Relaxed structures from a DFT study of the etch step HCl(g) → Cl (on 2 Ru) + H (on 2 Ru) (HCl breaking its H-Cl bond) on bare RuAl(110)

They can include metastable forms and reference structures, such as a clean host or a free molecule. Learned potentials proposed many of the starting structures, and made any amorphous part.

A slab (Al32ClHRu32, net moment 0.1 μB), relaxed in r2SCAN+rVV10 with the first 32 atoms held:
66
Lattice="11.9071 0 0 -5.9535 8.4196 0 0 0 22.5" pbc="T T F"
Al 1.488 0 6
Al 4.465 0 6
Al 7.442 0 6
Al 10.419 0 6
Ru 0 2.105 6
Ru 2.977 2.105 6
Ru 5.954 2.105 6
Ru 8.93 2.105 6
Al -1.488 4.21 6
Al 1.488 4.21 6
Al 4.465 4.21 6
Al 7.442 4.21 6
Ru -2.977 6.315 6
Ru 0 6.315 6
Ru 2.977 6.315 6
Ru 5.954 6.315 6
Ru 0 0 8.105
Ru 2.977 0 8.105
Ru 5.954 0 8.105
Ru 8.93 0 8.105
Al -1.488 2.105 8.105
Al 1.488 2.105 8.105
Al 4.465 2.105 8.105
Al 7.442 2.105 8.105
Ru -2.977 4.21 8.105
Ru 0 4.21 8.105
Ru 2.977 4.21 8.105
Ru 5.954 4.21 8.105
Al -4.465 6.315 8.105
Al -1.488 6.315 8.105
Al 1.488 6.315 8.105
Al 4.465 6.315 8.105
Al 1.486 0.005 10.188
Al 4.468 0.004 10.188
Ru -0.006 2.111 10.19
Ru 2.977 2.112 10.196
Ru 5.959 2.109 10.189
Ru 8.93 2.103 10.192
Al -1.493 4.21 10.183
Al 1.498 4.21 10.214
Al 4.455 4.21 10.215
Al 7.448 4.21 10.182
Ru -2.977 6.317 10.193
Ru -0.005 6.31 10.191
Ru 2.976 6.308 10.196
Ru 5.959 6.311 10.189
Al 1.486 8.415 10.188
Al 4.469 8.416 10.187
Ru 2.978 0.008 12.284
Ru 5.954 0 12.294
Al 1.477 2.108 12.264
Al 4.478 2.112 12.263
Al 7.448 2.094 12.285
Al 10.414 2.095 12.284
Ru -2.977 4.21 12.294
Ru -0.035 4.21 12.285
Ru 5.993 4.21 12.281
Al -4.459 6.327 12.285
Al -1.494 6.326 12.284
Al 1.479 6.31 12.266
Al 4.475 6.307 12.264
Ru 2.978 8.414 12.283
Ru 5.952 8.418 12.294
Ru 2.975 4.21 12.397
Cl 2.917 4.202 14.948
H 4.171 4.194 15.253
